Relaxed structures: Sr4Sb2O

In Sr4Sb2O, every Sr atom was replaced by Ca or Ba. Each began in the structure of Sr4Sb2O, and the atoms and the lattice relaxed within its symmetry.

Sr4Sb2O (I4mm), relaxed in HSE06 (our DFT code):
{"group": "I4mm", "cell": {"a": 4.964, "c": 17.399}, "sites": [["O", "2a", 0, 0, 0.8448], ["Sb", "2a", 0, 0, 0.1971], ["Sb", "2a", 0, 0, 0.4724], ["Sr", "2a", 0, 0, 0.0001], ["Sr", "2a", 0, 0, 0.6614], ["Sr", "4b", 0, 0.5, 0.3358]]}

Sr4Sb2O (I4mm), relaxed in SG4 (VASP):
{"group": "I4mm", "cell": {"a": 4.932, "c": 17.235}, "sites": [["O", "2a", 0, 0, 0.8449], ["Sb", "2a", 0, 0, 0.1969], ["Sb", "2a", 0, 0, 0.4722], ["Sr", "2a", 0, 0, 0.0002], ["Sr", "2a", 0, 0, 0.6618], ["Sr", "4b", 0, 0.5, 0.3356]]}

Sr4Sb2O (I4mm), relaxed in rev-vdW-DF2 (VASP):
{"group": "I4mm", "cell": {"a": 4.966, "c": 17.206}, "sites": [["O", "2a", 0, 0, 0.8389], ["Sb", "2a", 0, 0, 0.1969], ["Sb", "2a", 0, 0, 0.4732], ["Sr", "2a", 0, 0, 0.0018], ["Sr", "2a", 0, 0, 0.6657], ["Sr", "4b", 0, 0.5, 0.3354]]}

Ca4Sb2O (I4/mmm), relaxed in SG4 (VASP):
{"group": "I4/mmm", "cell": {"a": 4.651, "c": 16.169}, "sites": [["Ca", "4c", 0, 0.5, 0], ["Ca", "4e", 0, 0, 0.3348], ["O", "2b", 0, 0, 0.5], ["Sb", "4e", 0, 0, 0.1395]]}

Ca4Sb2O (I4/mmm), relaxed in rev-vdW-DF2 (VASP):
{"group": "I4/mmm", "cell": {"a": 4.668, "c": 16.17}, "sites": [["Ca", "4c", 0, 0.5, 0], ["Ca", "4e", 0, 0, 0.3354], ["O", "2b", 0, 0, 0.5], ["Sb", "4e", 0, 0, 0.1397]]}

Ca4Sb2O (I4/mmm), relaxed in SCAN (VASP):
{"group": "I4/mmm", "cell": {"a": 4.689, "c": 16.225}, "sites": [["Ca", "4c", 0, 0.5, 0], ["Ca", "4e", 0, 0, 0.3357], ["O", "2b", 0, 0, 0.5], ["Sb", "4e", 0, 0, 0.1393]]}

Ca4Sb2O (I4/mmm), relaxed in LC-ωPBE (our DFT code):
{"group": "I4/mmm", "cell": {"a": 4.671, "c": 16.246}, "sites": [["Ca", "4c", 0, 0.5, 0], ["Ca", "4e", 0, 0, 0.3339], ["O", "2b", 0, 0, 0.5], ["Sb", "4e", 0, 0, 0.1387]]}

Ba4Sb2O (I4mm), relaxed in HSE06 (our DFT code):
{"group": "I4mm", "cell": {"a": 5.236, "c": 18.645}, "sites": [["Ba", "2a", 0, 0, 0.6532], ["Ba", "2a", 0, 0, 0.9995], ["Ba", "4b", 0, 0.5, 0.3357], ["O", "2a", 0, 0, 0.8557], ["Sb", "2a", 0, 0, 0.1975], ["Sb", "2a", 0, 0, 0.4701]]}

Ba4Sb2O (I4mm), relaxed in PBEsol (our DFT code):
{"group": "I4mm", "cell": {"a": 5.17, "c": 18.408}, "sites": [["Ba", "2a", 0, 0, 0.6532], ["Ba", "2a", 0, 0, 0.9999], ["Ba", "4b", 0, 0.5, 0.3352], ["O", "2a", 0, 0, 0.8568], ["Sb", "2a", 0, 0, 0.1972], ["Sb", "2a", 0, 0, 0.4699]]}

Ba4Sb2O (I4mm), relaxed in r2SCAN (our DFT code):
{"group": "I4mm", "cell": {"a": 5.251, "c": 18.643}, "sites": [["Ba", "2a", 0, 0, 0.6539], ["Ba", "2a", 0, 0, 0.9998], ["Ba", "4b", 0, 0.5, 0.3354], ["O", "2a", 0, 0, 0.855], ["Sb", "2a", 0, 0, 0.1973], ["Sb", "2a", 0, 0, 0.4704]]}

Ba4Sb2O (I4mm), relaxed in SG4 (VASP):
{"group": "I4mm", "cell": {"a": 5.168, "c": 18.413}, "sites": [["Ba", "2a", 0, 0, 0], ["Ba", "2a", 0, 0, 0.6532], ["Ba", "4b", 0, 0.5, 0.3352], ["O", "2a", 0, 0, 0.8568], ["Sb", "2a", 0, 0, 0.1972], ["Sb", "2a", 0, 0, 0.4696]]}

Ba4Sb2O (I4mm), relaxed in rev-vdW-DF2 (VASP):
{"group": "I4mm", "cell": {"a": 5.216, "c": 18.457}, "sites": [["Ba", "2a", 0, 0, 0.0004], ["Ba", "2a", 0, 0, 0.6548], ["Ba", "4b", 0, 0.5, 0.335], ["O", "2a", 0, 0, 0.8545], ["Sb", "2a", 0, 0, 0.197], ["Sb", "2a", 0, 0, 0.4705]]}

Ba4Sb2O (I4mm), relaxed in SCAN (VASP):
{"group": "I4mm", "cell": {"a": 5.242, "c": 18.607}, "sites": [["Ba", "2a", 0, 0, 0.6541], ["Ba", "2a", 0, 0, 0.9999], ["Ba", "4b", 0, 0.5, 0.3353], ["O", "2a", 0, 0, 0.8549], ["Sb", "2a", 0, 0, 0.1973], ["Sb", "2a", 0, 0, 0.4705]]}

Ba4Sb2O (I4mm), relaxed in LC-ωPBE (our DFT code):
{"group": "I4mm", "cell": {"a": 5.225, "c": 18.462}, "sites": [["Ba", "2a", 0, 0, 0.0008], ["Ba", "2a", 0, 0, 0.6557], ["Ba", "4b", 0, 0.5, 0.3356], ["O", "2a", 0, 0, 0.8517], ["Sb", "2a", 0, 0, 0.1977], ["Sb", "2a", 0, 0, 0.4703]]}

Ba4Sb2O (I4mm), relaxed in LDA (SIESTA):
{"group": "I4mm", "cell": {"a": 5.13, "c": 18.19}, "sites": [["Ba", "2a", 0, 0, 0.0006], ["Ba", "2a", 0, 0, 0.6548], ["Ba", "4b", 0, 0.5, 0.3347], ["O", "2a", 0, 0, 0.8552], ["Sb", "2a", 0, 0, 0.1968], ["Sb", "2a", 0, 0, 0.4705]]}

Ba4Sb2O (I4mm), held on the lattice of Sr4Sb2O, relaxed in HSE06 (our DFT code):
{"group": "I4mm", "cell": {"a": 4.964, "c": 17.399}, "sites": [["Ba", "2a", 0, 0, 0.0037], ["Ba", "2a", 0, 0, 0.6581], ["Ba", "4b", 0, 0.5, 0.3333], ["O", "2a", 0, 0, 0.8519], ["Sb", "2a", 0, 0, 0.1948], ["Sb", "2a", 0, 0, 0.4723]]}

Ba4Sb2O (I4mm), held on the lattice of Sr4Sb2O, relaxed in PBEsol (our DFT code):
{"group": "I4mm", "cell": {"a": 4.919, "c": 17.196}, "sites": [["Ba", "2a", 0, 0, 0.0039], ["Ba", "2a", 0, 0, 0.6579], ["Ba", "4b", 0, 0.5, 0.3323], ["O", "2a", 0, 0, 0.8544], ["Sb", "2a", 0, 0, 0.1946], ["Sb", "2a", 0, 0, 0.4719]]}

Ba4Sb2O (I4mm), held on the lattice of Sr4Sb2O, relaxed in r2SCAN (our DFT code):
{"group": "I4mm", "cell": {"a": 4.975, "c": 17.369}, "sites": [["Ba", "2a", 0, 0, 0.0037], ["Ba", "2a", 0, 0, 0.659], ["Ba", "4b", 0, 0.5, 0.333], ["O", "2a", 0, 0, 0.8515], ["Sb", "2a", 0, 0, 0.1946], ["Sb", "2a", 0, 0, 0.4726]]}

Ba4Sb2O (I4mm), held on the lattice of Sr4Sb2O, relaxed in SG4 (VASP):
{"group": "I4mm", "cell": {"a": 4.932, "c": 17.234}, "sites": [["Ba", "2a", 0, 0, 0.0038], ["Ba", "2a", 0, 0, 0.658], ["Ba", "4b", 0, 0.5, 0.3325], ["O", "2a", 0, 0, 0.8541], ["Sb", "2a", 0, 0, 0.1947], ["Sb", "2a", 0, 0, 0.4717]]}

Ba4Sb2O (I4mm), held on the lattice of Sr4Sb2O, relaxed in rev-vdW-DF2 (VASP):
{"group": "I4mm", "cell": {"a": 4.967, "c": 17.196}, "sites": [["Ba", "2a", 0, 0, 0.0037], ["Ba", "2a", 0, 0, 0.6599], ["Ba", "4b", 0, 0.5, 0.3327], ["O", "2a", 0, 0, 0.8509], ["Sb", "2a", 0, 0, 0.1946], ["Sb", "2a", 0, 0, 0.4727]]}

Ba4Sb2O (I4mm), held on the lattice of Sr4Sb2O, relaxed in SCAN (VASP):
{"group": "I4mm", "cell": {"a": 4.979, "c": 17.318}, "sites": [["Ba", "2a", 0, 0, 0.0037], ["Ba", "2a", 0, 0, 0.6592], ["Ba", "4b", 0, 0.5, 0.333], ["O", "2a", 0, 0, 0.851], ["Sb", "2a", 0, 0, 0.1946], ["Sb", "2a", 0, 0, 0.4727]]}

Ba4Sb2O (I4mm), held on the lattice of Sr4Sb2O, relaxed in LC-ωPBE (our DFT code):
{"group": "I4mm", "cell": {"a": 4.952, "c": 17.22}, "sites": [["Ba", "2a", 0, 0, 0.004], ["Ba", "2a", 0, 0, 0.6608], ["Ba", "4b", 0, 0.5, 0.3337], ["O", "2a", 0, 0, 0.8473], ["Sb", "2a", 0, 0, 0.1952], ["Sb", "2a", 0, 0, 0.4727]]}

Ba4Sb2O (I4mm), held on the lattice of Sr4Sb2O, relaxed in LDA (SIESTA):
{"group": "I4mm", "cell": {"a": 4.882, "c": 16.832}, "sites": [["Ba", "2a", 0, 0, 0.0039], ["Ba", "2a", 0, 0, 0.6607], ["Ba", "4b", 0, 0.5, 0.3317], ["O", "2a", 0, 0, 0.8522], ["Sb", "2a", 0, 0, 0.1941], ["Sb", "2a", 0, 0, 0.4729]]}
